Relaxed surfaces of Zr15VO32 (P1)

Miller indices refer to the conventional cell with roughly a = 5.3 Å, b = 10.4 Å, c = 10.8 Å, alpha = 99.6°, beta = 90.1°, gamma = 90.2°. A slab's termination, or an adsorbate's site, needn't be the most stable one. Unless it was free, the lattice is the bulk crystal's, which may come from another functional.

A (1-22) slab with H2O added as an adsorbate (H2O97V3Zr45, net moment 3 μB), relaxed in r2SCAN+U with the first 48 atoms held:
147
Lattice="13.6443 0 0 -6.3585 13.0457 0 0 0 23.8144" pbc="T T F"
O 0.066 7.87 6.243
O 3.256 1.308 6.264
O 10.038 1.355 6.303
O 7.324 7.747 6.322
O 7.1 2.133 6.749
O 0.259 2.166 6.696
O 8.59 5.066 6.675
O 3.986 8.638 6.713
O -2.938 8.742 6.7
O 1.833 5.477 6.766
O 5.413 11.936 6.777
O -1.342 11.977 6.765
Zr 1.815 7.678 7.134
Zr 5.013 1.17 7.16
Zr 11.789 1.184 7.164
O -4.493 12.15 7.237
O 4.901 3.258 7.293
O 11.733 3.26 7.321
O -1.318 5.671 7.254
O 5.581 5.668 7.331
V 8.649 7.9 7.32
O 1.769 9.767 7.285
O 2.365 12.165 7.34
Zr 7.02 4.044 7.444
Zr 0.088 4.084 7.416
Zr -3.038 10.618 7.423
Zr 3.781 10.583 7.439
O 8.561 9.758 7.468
Zr -1.362 7.69 7.623
Zr 1.84 1.165 7.657
Zr 3.592 4.767 7.686
Zr 10.334 4.769 7.676
Zr 0.422 11.312 7.694
Zr 7.206 11.31 7.688
Zr 8.67 1.165 7.766
Zr 5.479 7.644 7.806
O 2.105 3.357 8.216
O 5.748 9.843 8.25
O 10.102 6.795 8.286
O -1.052 9.89 8.255
O 6.618 0.208 8.425
O 13.441 0.206 8.365
O 3.492 6.746 8.411
O 8.937 3.343 8.477
O 3.772 0.909 8.724
O 10.592 0.899 8.735
O 0.589 7.447 8.699
O 7.426 7.45 8.751
O -0.081 3.909 9.395
O -3.273 10.432 9.426
O 3.524 10.365 9.426
O 6.709 3.826 9.498
O 10.901 4.718 9.691
O 3.878 4.494 9.805
O 0.689 11.042 9.799
O 7.488 11.053 9.782
O 1.579 1.417 9.947
O -1.602 7.917 9.91
O 8.352 1.431 10.017
O 5.243 7.869 9.976
Zr 1.847 3.583 10.311
Zr -1.334 10.127 10.316
Zr 5.464 10.177 10.328
V 8.418 3.648 10.358
Zr 0.001 0.084 10.531
O 1.71 5.623 10.527
Zr -3.092 6.592 10.502
O 5.311 12.156 10.496
Zr 6.877 0.063 10.617
O 8.536 5.401 10.566
Zr 3.664 6.549 10.589
O -1.47 12.115 10.628
O 12.348 1.652 10.698
O 9.106 8.082 10.726
Zr 3.512 0.62 10.751
Zr 10.28 0.709 10.768
O 5.483 1.582 10.776
Zr 7.163 7.137 10.765
Zr 0.375 7.157 10.752
O 2.353 8.121 10.823
Zr -1.478 3.662 10.947
Zr -4.644 10.126 10.974
Zr 2.189 10.193 11.038
Zr 5.362 3.565 11.111
O -4.397 12.314 11.325
O 2.428 12.328 11.35
O 10.125 2.805 11.434
O 5.627 5.755 11.44
O -1.158 5.856 11.399
O 6.95 9.215 11.531
O 3.331 2.683 11.593
O 0.167 9.219 11.563
O 7.355 3.277 11.889
O 0.514 3.372 11.91
O -2.689 9.798 11.918
O 4.129 9.883 11.943
O 10.265 6.331 12.543
O 7.04 12.687 12.542
O 3.421 6.117 12.613
O 0.246 12.89 12.71
O 10.811 0.569 12.757
O 3.772 0.405 12.872
O 0.617 6.992 12.944
O 7.424 7.037 12.88
O -1.689 3.876 13.072
O -4.92 10.353 13.061
O 1.88 10.484 13.155
O 5.226 3.623 13.282
Zr 10.503 2.406 13.546
Zr -1.443 6.045 13.626
Zr 0.456 8.964 13.646
Zr 7.216 8.977 13.619
Zr -4.735 12.511 13.619
Zr 3.539 2.36 13.722
Zr 5.359 6.037 13.693
V 1.921 12.502 13.818
O 1.605 1.523 13.891
Zr 0.238 3.136 13.883
Zr 7.36 3.19 13.936
Zr -2.937 9.594 13.893
Zr 3.858 9.752 13.911
O 8.594 1.46 13.971
O 9.202 3.978 13.982
O -1.483 8.085 14.02
O 5.281 8.075 13.96
Zr 9.056 6.129 14.131
O -0.887 10.465 14.148
O 5.863 10.48 14.133
Zr -1.187 12.518 14.125
Zr 5.777 12.609 14.107
O 2.29 3.905 14.162
Zr 2.199 6.018 14.186
O 12.249 1.77 14.545
O 2.248 8.311 14.534
O 3.683 11.776 14.459
O 0.137 5.074 14.618
O 7.066 5.176 14.591
O 9.023 8.291 14.555
O -3.11 11.527 14.569
O 4.749 1.297 15.042
O -2.852 5.927 15.036
O 7.559 12.418 15.027
O 3.97 5.892 15.098
O 0.858 12.391 15.079
H 5.708 2.026 15.709
O 6.547 2.662 15.928
H 6.23 3.429 16.418

A (1-22) slab with H2O added as an adsorbate (H2O97V3Zr45, net moment 3 μB), relaxed in r2SCAN+U with the first 48 atoms held:
147
Lattice="13.6443 0 0 -6.3585 13.0457 0 0 0 23.8144" pbc="T T F"
O 3.986 5.897 6.243
O 10.773 5.838 6.294
O 0.848 12.292 6.305
O -6.046 12.427 6.284
O 5.445 1.707 6.749
O 12.267 1.816 6.729
O 0.143 5.052 6.711
O 2.244 8.299 6.733
O -3.064 11.537 6.695
O 6.959 5.015 6.75
O 9.032 8.244 6.79
O 3.688 11.76 6.884
Zr 2.221 6.04 7.125
Zr -1.01 12.515 7.133
O 9.076 3.822 7.221
Zr 9.034 5.997 7.178
Zr 5.822 12.622 7.193
O 1.689 1.553 7.335
O 2.326 3.939 7.277
O -1.513 8.062 7.306
O 5.306 8.107 7.341
O -0.9 10.449 7.28
O 5.9 10.509 7.269
O 8.53 1.343 7.446
Zr 0.285 3.131 7.447
Zr -2.927 9.621 7.437
Zr 3.875 9.772 7.417
Zr 7.092 3.076 7.452
Zr 3.639 2.397 7.67
Zr 10.521 2.455 7.736
Zr -1.435 6.035 7.701
Zr 5.368 6.053 7.67
Zr 0.478 8.943 7.656
Zr 7.248 8.946 7.698
Zr -4.659 12.539 7.684
V 1.986 12.607 7.669
O 5.134 3.807 8.214
O 1.911 10.379 8.205
O -1.698 3.856 8.263
O -4.902 10.351 8.253
O 3.79 0.432 8.36
O 0.631 7.004 8.366
O 7.405 6.981 8.401
O 10.85 0.634 8.519
O 3.446 6.225 8.705
O 0.263 12.728 8.658
O 7.1 12.779 8.739
O 10.245 6.21 8.757
O 7.338 3.246 9.426
O 0.502 3.336 9.433
O -2.693 9.761 9.42
O 4.148 9.877 9.403
O 3.334 2.654 9.756
O 0.18 9.209 9.765
O 6.977 9.176 9.795
O 10.139 2.827 9.899
O -1.151 5.845 9.903
O 2.462 12.363 9.901
O 5.633 5.755 9.959
O -4.366 12.287 9.98
Zr 5.336 3.572 10.286
Zr -4.622 10.088 10.343
Zr 2.208 10.174 10.277
Zr -1.472 3.651 10.377
Zr 3.525 0.586 10.539
Zr 10.327 0.722 10.539
O 5.5 1.564 10.504
O 2.356 8.128 10.526
Zr 7.148 7.121 10.557
Zr 0.381 7.165 10.553
O 9.101 8.028 10.593
Zr 6.907 0.073 10.734
O 12.364 1.646 10.655
Zr 3.654 6.553 10.716
O -1.453 12.114 10.699
Zr 0.021 0.057 10.79
O 8.549 5.329 10.77
O 1.71 5.609 10.766
Zr -3.06 6.614 10.816
O 5.345 12.154 10.78
Zr 1.827 3.56 11.023
V 8.435 3.6 10.982
Zr -1.318 10.123 10.982
Zr 5.476 10.159 10.996
O 8.39 1.461 11.306
O 5.216 7.901 11.309
O 1.586 1.395 11.358
O -1.556 7.908 11.373
O 3.85 4.479 11.527
O 0.731 11.068 11.511
O 7.514 11.003 11.551
O 10.928 4.745 11.657
O 6.71 3.791 11.847
O -0.079 3.919 11.94
O -3.264 10.389 11.888
O 3.546 10.402 11.913
O 3.76 0.842 12.578
O 10.612 0.922 12.582
O 7.337 7.251 12.574
O 0.625 7.497 12.604
O 6.661 0.243 12.877
O 8.945 3.375 12.939
O 3.48 6.728 12.88
O 13.509 0.138 12.958
O -1.027 9.892 13.026
O 2.095 3.292 13.12
O 10.249 6.893 13.077
O 5.762 9.777 13.076
Zr 5.386 7.624 13.482
Zr 8.718 1.205 13.608
Zr 3.578 4.731 13.625
Zr 10.39 4.851 13.613
Zr 7.298 11.164 13.65
Zr 0.445 11.311 13.607
Zr 1.845 1.118 13.663
Zr -1.253 7.717 13.726
Zr 6.951 4.058 13.844
Zr 0.099 4.072 13.923
Zr -3.013 10.585 13.902
Zr 3.793 10.606 13.9
O 4.908 3.21 13.96
O 11.726 3.269 14.007
O 8.654 9.564 13.967
O 2.389 12.189 13.977
Zr 5.01 1.129 14.13
Zr 11.848 1.163 14.137
O 5.489 5.63 14.059
O -1.281 5.668 14.087
O 1.764 9.795 14.075
O -4.476 12.082 14.121
V 8.357 7.475 14.191
Zr 1.87 7.689 14.171
O 8.456 5.442 14.382
O 1.839 5.444 14.53
O 5.474 11.891 14.52
O -1.308 12 14.525
O 0.24 2.118 14.614
O 7.13 2.174 14.6
O 3.93 8.63 14.596
O -2.459 8.96 14.897
O 3.26 1.277 15.047
O 10.103 1.321 15.042
O 6.934 7.782 15.012
O 0.172 7.79 15.116
H -3.33 8.2 15.589
O 9.584 7.456 15.846
H 9.117 7.689 16.652

A (1-22) slab with H2O added as an adsorbate (H2O97V3Zr45, net moment 3 μB), relaxed in r2SCAN+U with the first 48 atoms held:
147
Lattice="13.6443 0 0 -6.3585 13.0457 0 0 0 23.8144" pbc="T T F"
O 3.986 5.897 6.243
O 10.773 5.838 6.294
O 0.848 12.292 6.305
O -6.046 12.427 6.284
O 5.445 1.707 6.749
O 12.267 1.816 6.729
O 0.143 5.052 6.711
O 2.244 8.299 6.733
O -3.064 11.537 6.695
O 6.959 5.015 6.75
O 9.032 8.244 6.79
O 3.688 11.76 6.884
Zr 2.221 6.04 7.125
Zr -1.01 12.515 7.133
O 9.076 3.822 7.221
Zr 9.034 5.997 7.178
Zr 5.822 12.622 7.193
O 1.689 1.553 7.335
O 2.326 3.939 7.277
O -1.513 8.062 7.306
O 5.306 8.107 7.341
O -0.9 10.449 7.28
O 5.9 10.509 7.269
O 8.53 1.343 7.446
Zr 0.285 3.131 7.447
Zr -2.927 9.621 7.437
Zr 3.875 9.772 7.417
Zr 7.092 3.076 7.452
Zr 3.639 2.397 7.67
Zr 10.521 2.455 7.736
Zr -1.435 6.035 7.701
Zr 5.368 6.053 7.67
Zr 0.478 8.943 7.656
Zr 7.248 8.946 7.698
Zr -4.659 12.539 7.684
V 1.986 12.607 7.669
O 5.134 3.807 8.214
O 1.911 10.379 8.205
O -1.698 3.856 8.263
O -4.902 10.351 8.253
O 3.79 0.432 8.36
O 0.631 7.004 8.366
O 7.405 6.981 8.401
O 10.85 0.634 8.519
O 3.446 6.225 8.705
O 0.263 12.728 8.658
O 7.1 12.779 8.739
O 10.245 6.21 8.757
O 7.327 3.243 9.42
O 0.521 3.332 9.445
O -2.671 9.804 9.424
O 4.145 9.859 9.403
O 3.322 2.661 9.773
O 0.167 9.196 9.78
O 6.983 9.19 9.78
O 10.11 2.807 9.878
O -1.153 5.858 9.908
O 2.453 12.335 9.901
O 5.633 5.761 9.967
O -4.361 12.337 9.983
Zr 5.322 3.577 10.298
Zr -4.619 10.105 10.328
Zr 2.205 10.159 10.278
Zr -1.478 3.65 10.374
Zr 10.307 0.715 10.526
O 5.506 1.554 10.476
Zr 7.17 7.135 10.53
O 2.357 8.124 10.537
O 9.139 8.058 10.521
Zr 3.534 0.616 10.556
Zr 0.39 7.151 10.577
Zr 6.891 0.051 10.726
O 12.336 1.646 10.651
O 1.725 5.609 10.744
Zr 3.678 6.55 10.734
O -1.464 12.11 10.748
O 5.345 12.154 10.75
Zr 0.022 0.095 10.77
O 8.51 5.351 10.752
Zr -3.076 6.577 10.804
V 8.413 3.608 10.953
Zr -1.315 10.105 11.012
Zr 5.485 10.172 10.972
Zr 1.811 3.598 11.095
O 8.366 1.421 11.283
O 5.269 7.902 11.333
O -1.564 7.884 11.444
O 1.601 1.438 11.45
O 0.715 11.025 11.542
O 7.521 11.046 11.504
O 3.854 4.471 11.562
O 10.885 4.703 11.613
O 6.704 3.761 11.849
O -0.11 3.909 11.934
O -3.248 10.404 11.899
O 3.545 10.393 11.912
O 7.465 7.521 12.51
O 10.571 0.827 12.578
O 3.803 0.985 12.594
O 0.669 7.379 12.644
O 3.52 6.781 12.848
O 6.646 0.208 12.882
O 13.436 0.165 12.899
O 8.907 3.314 12.86
O 10.014 6.767 12.956
O -1.032 9.85 13.115
O 5.787 9.863 13.062
O 2.008 3.533 13.311
Zr 5.554 7.672 13.492
Zr 8.673 1.151 13.564
Zr 10.27 4.773 13.618
Zr 0.445 11.294 13.631
Zr 7.252 11.301 13.592
Zr 1.876 1.169 13.709
Zr 3.703 4.809 13.715
Zr -1.237 7.654 13.738
O 8.618 9.767 13.836
Zr 7.026 4.015 13.891
O 5.669 5.683 13.891
V 8.676 7.904 13.947
Zr -3 10.586 13.887
Zr 3.807 10.611 13.89
O 11.616 3.173 13.963
Zr -0.149 3.921 13.974
O 2.366 12.158 13.98
O 4.947 3.269 14.134
O -1.442 5.638 14.068
O 1.792 9.781 14.148
O -4.458 12.163 14.054
Zr 11.767 1.057 14.166
Zr 5.042 1.162 14.161
Zr 2.003 7.711 14.181
O -1.329 11.987 14.535
O 0.141 1.994 14.62
O 7.105 2.089 14.589
O -2.907 8.678 14.573
O 4.044 8.669 14.571
O 5.451 11.933 14.559
O 8.575 5.062 14.665
O 7.329 7.762 14.937
O 10.022 1.285 15.034
O 2.613 5.872 15.047
O 3.278 1.301 15.078
O 0.181 7.694 15.111
H 1.507 5.255 15.65
O 0.527 4.887 15.827
H 0.04 5.722 15.943

A (1-22) slab with H2O added as an adsorbate (H2O97V3Zr45, net moment 3 μB), relaxed in r2SCAN+U with the first 48 atoms held:
147
Lattice="13.6443 0 0 -6.3585 13.0457 0 0 0 23.8144" pbc="T T F"
O 3.986 5.897 6.243
O 10.773 5.838 6.294
O 0.848 12.292 6.305
O -6.046 12.427 6.284
O 5.445 1.707 6.749
O 12.267 1.816 6.729
O 0.143 5.052 6.711
O 2.244 8.299 6.733
O -3.064 11.537 6.695
O 6.959 5.015 6.75
O 9.032 8.244 6.79
O 3.688 11.76 6.884
Zr 2.221 6.04 7.125
Zr -1.01 12.515 7.133
O 9.076 3.822 7.221
Zr 9.034 5.997 7.178
Zr 5.822 12.622 7.193
O 1.689 1.553 7.335
O 2.326 3.939 7.277
O -1.513 8.062 7.306
O 5.306 8.107 7.341
O -0.9 10.449 7.28
O 5.9 10.509 7.269
O 8.53 1.343 7.446
Zr 0.285 3.131 7.447
Zr -2.927 9.621 7.437
Zr 3.875 9.772 7.417
Zr 7.092 3.076 7.452
Zr 3.639 2.397 7.67
Zr 10.521 2.455 7.736
Zr -1.435 6.035 7.701
Zr 5.368 6.053 7.67
Zr 0.478 8.943 7.656
Zr 7.248 8.946 7.698
Zr -4.659 12.539 7.684
V 1.986 12.607 7.669
O 5.134 3.807 8.214
O 1.911 10.379 8.205
O -1.698 3.856 8.263
O -4.902 10.351 8.253
O 3.79 0.432 8.36
O 0.631 7.004 8.366
O 7.405 6.981 8.401
O 10.85 0.634 8.519
O 3.446 6.225 8.705
O 0.263 12.728 8.658
O 7.1 12.779 8.739
O 10.245 6.21 8.757
O 7.33 3.24 9.422
O 0.527 3.347 9.433
O -2.675 9.782 9.43
O 4.134 9.869 9.402
O 3.343 2.66 9.765
O 0.159 9.212 9.785
O 6.964 9.174 9.79
O 10.132 2.815 9.871
O -1.143 5.875 9.912
O 2.449 12.34 9.93
O 5.631 5.762 9.955
O -4.362 12.303 9.972
Zr 5.347 3.576 10.292
Zr -4.629 10.091 10.328
Zr 2.174 10.17 10.287
Zr -1.454 3.638 10.365
Zr 10.32 0.722 10.53
O 5.506 1.564 10.506
Zr 7.159 7.122 10.545
O 2.359 8.123 10.511
Zr 3.537 0.588 10.56
O 12.367 1.644 10.613
Zr 0.388 7.178 10.559
O 9.106 8.034 10.557
Zr 6.895 0.053 10.738
O 8.557 5.32 10.714
Zr 3.666 6.562 10.73
O -1.457 12.102 10.696
Zr 0.034 0.076 10.771
O 1.718 5.618 10.798
Zr -3.063 6.583 10.8
O 5.319 12.16 10.791
Zr 1.847 3.564 11.033
V 8.443 3.6 10.951
Zr 5.455 10.162 10.972
Zr -1.346 10.129 11.077
O 8.387 1.459 11.284
O 5.246 7.893 11.345
O 1.618 1.392 11.384
O 3.869 4.486 11.548
O -1.562 7.931 11.454
O 7.482 11.045 11.502
O 10.945 4.68 11.608
O 0.69 11.022 11.563
O 6.721 3.821 11.855
O -0.057 3.891 11.949
O -3.3 10.38 11.875
O 3.523 10.362 11.912
O 3.819 0.822 12.608
O 10.63 1.002 12.562
O 7.395 7.232 12.563
O 0.64 7.549 12.61
O 6.652 0.26 12.838
O 13.45 0.196 12.922
O 8.957 3.378 12.891
O 3.5 6.749 12.902
O 10.123 6.735 12.867
O 2.133 3.307 13.146
O 5.737 9.814 13.072
O -1.181 10.028 13.267
Zr 5.467 7.634 13.516
Zr 8.728 1.229 13.568
Zr 3.6 4.759 13.64
Zr 10.383 4.791 13.582
Zr 7.181 11.281 13.589
Zr 1.926 1.105 13.697
Zr -1.315 7.687 13.719
O 8.453 9.577 13.746
Zr 0.516 11.361 13.697
Zr 0.135 4.059 13.925
Zr 7.024 4.132 13.858
Zr -3.318 10.355 13.935
Zr 3.802 10.586 13.893
O 2.441 12.207 13.893
O 11.772 3.279 14.046
O -1.285 5.686 14.026
V 8.572 7.62 14.035
Zr 11.844 1.201 14.135
O 4.935 3.278 14.068
O 5.539 5.67 14.056
O -4.557 12.051 14.089
Zr 5.132 1.21 14.155
Zr 1.85 7.698 14.182
O 1.794 9.81 14.159
O 8.592 5.376 14.487
O 1.83 5.482 14.537
O 5.427 11.94 14.516
O 0.29 2.117 14.616
O 7.17 2.228 14.557
O -3.104 8.442 14.607
O 3.971 8.618 14.609
O 10.086 1.355 15.02
O 7.197 7.712 14.988
O -0.672 12.37 15.002
O 3.332 1.21 15.056
O 0.089 7.868 15.097
H -1.621 11.66 15.596
O -2.458 10.978 15.844
H -2.116 10.254 16.376

A (1-22) slab with H2O added as an adsorbate (H2O97V3Zr45, net moment 3 μB), relaxed in r2SCAN+U with the first 48 atoms held:
147
Lattice="13.6443 0 0 -6.3585 13.0457 0 0 0 23.8144" pbc="T T F"
O 3.986 5.897 6.243
O 10.773 5.838 6.294
O 0.848 12.292 6.305
O -6.046 12.427 6.284
O 5.445 1.707 6.749
O 12.267 1.816 6.729
O 0.143 5.052 6.711
O 2.244 8.299 6.733
O -3.064 11.537 6.695
O 6.959 5.015 6.75
O 9.032 8.244 6.79
O 3.688 11.76 6.884
Zr 2.221 6.04 7.125
Zr -1.01 12.515 7.133
O 9.076 3.822 7.221
Zr 9.034 5.997 7.178
Zr 5.822 12.622 7.193
O 1.689 1.553 7.335
O 2.326 3.939 7.277
O -1.513 8.062 7.306
O 5.306 8.107 7.341
O -0.9 10.449 7.28
O 5.9 10.509 7.269
O 8.53 1.343 7.446
Zr 0.285 3.131 7.447
Zr -2.927 9.621 7.437
Zr 3.875 9.772 7.417
Zr 7.092 3.076 7.452
Zr 3.639 2.397 7.67
Zr 10.521 2.455 7.736
Zr -1.435 6.035 7.701
Zr 5.368 6.053 7.67
Zr 0.478 8.943 7.656
Zr 7.248 8.946 7.698
Zr -4.659 12.539 7.684
V 1.986 12.607 7.669
O 5.134 3.807 8.214
O 1.911 10.379 8.205
O -1.698 3.856 8.263
O -4.902 10.351 8.253
O 3.79 0.432 8.36
O 0.631 7.004 8.366
O 7.405 6.981 8.401
O 10.85 0.634 8.519
O 3.446 6.225 8.705
O 0.263 12.728 8.658
O 7.1 12.779 8.739
O 10.245 6.21 8.757
O 7.327 3.244 9.422
O 0.519 3.327 9.443
O -2.673 9.8 9.424
O 4.143 9.854 9.403
O 3.326 2.661 9.772
O 0.168 9.195 9.78
O 6.984 9.187 9.781
O 10.111 2.808 9.88
O -1.152 5.856 9.909
O 2.453 12.335 9.901
O 5.633 5.762 9.967
O -4.361 12.332 9.978
Zr 5.326 3.577 10.298
Zr -4.62 10.103 10.327
Zr 2.204 10.161 10.278
Zr -1.476 3.647 10.376
Zr 10.306 0.716 10.527
O 5.506 1.556 10.483
Zr 7.171 7.133 10.534
O 2.354 8.125 10.55
O 9.14 8.056 10.536
Zr 3.534 0.613 10.552
Zr 0.387 7.15 10.579
Zr 6.89 0.052 10.726
O 12.334 1.643 10.653
O 1.726 5.607 10.744
Zr 3.676 6.552 10.735
O -1.462 12.11 10.739
O 5.344 12.152 10.744
Zr 0.021 0.091 10.766
O 8.518 5.351 10.751
Zr -3.073 6.574 10.807
V 8.415 3.608 10.956
Zr -1.317 10.105 11.011
Zr 5.484 10.172 10.971
Zr 1.811 3.593 11.089
O 8.364 1.423 11.285
O 5.268 7.901 11.336
O 1.602 1.429 11.44
O -1.566 7.888 11.442
O 0.713 11.028 11.541
O 7.517 11.045 11.501
O 3.856 4.474 11.562
O 10.897 4.704 11.623
O 6.706 3.773 11.852
O -0.103 3.894 11.933
O -3.25 10.413 11.895
O 3.548 10.402 11.907
O 7.461 7.49 12.522
O 10.568 0.819 12.579
O 3.8 0.968 12.594
O 0.657 7.352 12.647
O 6.643 0.209 12.881
O 13.438 0.162 12.895
O 8.912 3.319 12.861
O 3.526 6.777 12.859
O 10.039 6.76 12.973
O -1.041 9.857 13.111
O 5.783 9.859 13.062
O 2.017 3.506 13.289
Zr 5.542 7.668 13.494
Zr 8.673 1.154 13.568
Zr 10.282 4.769 13.63
Zr 0.441 11.299 13.631
Zr 7.249 11.298 13.591
Zr 1.866 1.164 13.695
Zr 3.689 4.806 13.701
Zr -1.248 7.655 13.747
O 8.612 9.764 13.814
Zr 7.024 4.021 13.895
O 5.654 5.684 13.928
V 8.681 7.902 13.949
Zr -3.007 10.589 13.883
Zr 3.803 10.608 13.887
O 11.626 3.169 13.957
Zr -0.145 3.927 13.977
O 2.363 12.164 13.993
O 4.936 3.271 14.123
O -1.4 5.629 14.091
O 1.801 9.789 14.11
O -4.465 12.16 14.064
Zr 11.77 1.054 14.163
Zr 5.033 1.164 14.161
Zr 1.964 7.717 14.19
O -1.333 11.992 14.538
O 0.138 1.981 14.625
O 7.1 2.095 14.587
O -2.926 8.683 14.572
O 4.037 8.668 14.578
O 5.453 11.933 14.56
O 8.581 5.055 14.67
O 7.343 7.764 14.948
O 10.025 1.293 15.034
O 2.508 5.84 15.015
O 3.264 1.316 15.076
O 0.162 7.81 15.093
H 1.555 5.154 15.668
O 0.713 4.5 15.917
H 1.051 3.77 16.448

A (1-22) slab with H2O added as an adsorbate (H2O97V3Zr45, net moment 3 μB), relaxed in r2SCAN+U with the first 48 atoms held:
147
Lattice="13.6443 0 0 -6.3585 13.0457 0 0 0 23.8144" pbc="T T F"
O 0.066 7.87 6.243
O 3.256 1.308 6.264
O 10.038 1.355 6.303
O 7.324 7.747 6.322
O 7.1 2.133 6.749
O 0.259 2.166 6.696
O 8.59 5.066 6.675
O 3.986 8.638 6.713
O -2.938 8.742 6.7
O 1.833 5.477 6.766
O 5.413 11.936 6.777
O -1.342 11.977 6.765
Zr 1.815 7.678 7.134
Zr 5.013 1.17 7.16
Zr 11.789 1.184 7.164
O -4.493 12.15 7.237
O 4.901 3.258 7.293
O 11.733 3.26 7.321
O -1.318 5.671 7.254
O 5.581 5.668 7.331
V 8.649 7.9 7.32
O 1.769 9.767 7.285
O 2.365 12.165 7.34
Zr 7.02 4.044 7.444
Zr 0.088 4.084 7.416
Zr -3.038 10.618 7.423
Zr 3.781 10.583 7.439
O 8.561 9.758 7.468
Zr -1.362 7.69 7.623
Zr 1.84 1.165 7.657
Zr 3.592 4.767 7.686
Zr 10.334 4.769 7.676
Zr 0.422 11.312 7.694
Zr 7.206 11.31 7.688
Zr 8.67 1.165 7.766
Zr 5.479 7.644 7.806
O 2.105 3.357 8.216
O 5.748 9.843 8.25
O 10.102 6.795 8.286
O -1.052 9.89 8.255
O 6.618 0.208 8.425
O 13.441 0.206 8.365
O 3.492 6.746 8.411
O 8.937 3.343 8.477
O 3.772 0.909 8.724
O 10.592 0.899 8.735
O 0.589 7.447 8.699
O 7.426 7.45 8.751
O -0.085 3.927 9.395
O -3.271 10.416 9.419
O 3.52 10.414 9.441
O 6.708 3.79 9.484
O 10.892 4.718 9.682
O 3.859 4.499 9.794
O 0.727 11.046 9.819
O 7.497 11.073 9.789
O 1.581 1.419 9.936
O -1.604 7.921 9.915
O 8.367 1.359 10.019
O 5.24 7.896 9.964
Zr 1.823 3.59 10.304
Zr -1.315 10.126 10.32
Zr 5.457 10.179 10.339
V 8.423 3.649 10.365
Zr 0.008 0.1 10.528
O 8.51 5.381 10.539
O 1.705 5.62 10.545
Zr -3.093 6.59 10.5
Zr 6.877 0.036 10.608
O 12.323 1.67 10.631
Zr 3.656 6.569 10.591
O -1.483 12.121 10.575
O 5.333 12.172 10.554
Zr 3.518 0.611 10.746
O 9.125 8.073 10.75
Zr 10.296 0.707 10.778
O 5.491 1.57 10.832
Zr 0.365 7.166 10.753
Zr 7.15 7.153 10.759
O 2.337 8.131 10.768
Zr -1.501 3.657 10.935
Zr 5.339 3.592 11.04
Zr -4.625 10.137 10.968
Zr 2.234 10.151 11.124
O -4.371 12.32 11.324
O 10.068 2.83 11.417
O 5.608 5.788 11.38
O -1.181 5.86 11.399
O 6.99 9.206 11.52
O 2.435 12.311 11.547
O 3.321 2.676 11.576
O 0.159 9.228 11.578
O 0.497 3.339 11.908
O 7.317 3.281 11.911
O -2.685 9.837 11.916
O 4.173 9.861 11.917
O 10.2 6.174 12.52
O 3.395 6.235 12.619
O 0.211 12.696 12.646
O 7.116 12.895 12.565
O 10.87 0.682 12.737
O 3.773 0.427 12.933
O 0.636 6.987 12.899
O 7.433 6.98 12.878
O -1.733 3.849 13.042
O 5.114 3.823 13.143
O -4.89 10.402 13.072
O 1.998 10.186 13.316
Zr 10.425 2.456 13.556
Zr -1.515 6.001 13.613
Zr 7.28 8.963 13.602
Zr -4.673 12.567 13.64
Zr 3.619 2.418 13.652
Zr 5.302 6.083 13.681
Zr 0.33 8.922 13.694
V 1.99 12.509 13.739
O 8.507 1.409 13.875
Zr 0.231 3.095 13.88
Zr 7.091 3.072 13.886
O -1.593 8.054 13.915
Zr -2.969 9.643 13.895
O 1.692 1.566 13.973
O 5.389 8.137 13.952
Zr 4.087 9.925 14.02
O 6.014 10.609 14.043
O 9.038 3.878 14.08
Zr 8.981 6.001 14.101
O -0.915 10.461 14.148
Zr -1.086 12.561 14.124
Zr 5.852 12.754 14.12
O 2.307 3.916 14.158
Zr 2.098 5.959 14.181
O 3.77 11.948 14.39
O 9.04 8.273 14.511
O 5.401 1.656 14.58
O 12.225 1.831 14.602
O 0.08 5.014 14.572
O 6.914 5.057 14.579
O -3.064 11.588 14.617
O 10.73 5.859 15.012
O 0.912 12.351 15.009
O -6.027 12.509 15.049
O 3.891 6.053 15.089
O 1.429 7.848 15.142
H 2.154 8.347 15.621
O 3.563 9.106 15.809
H 4.035 8.303 16.058
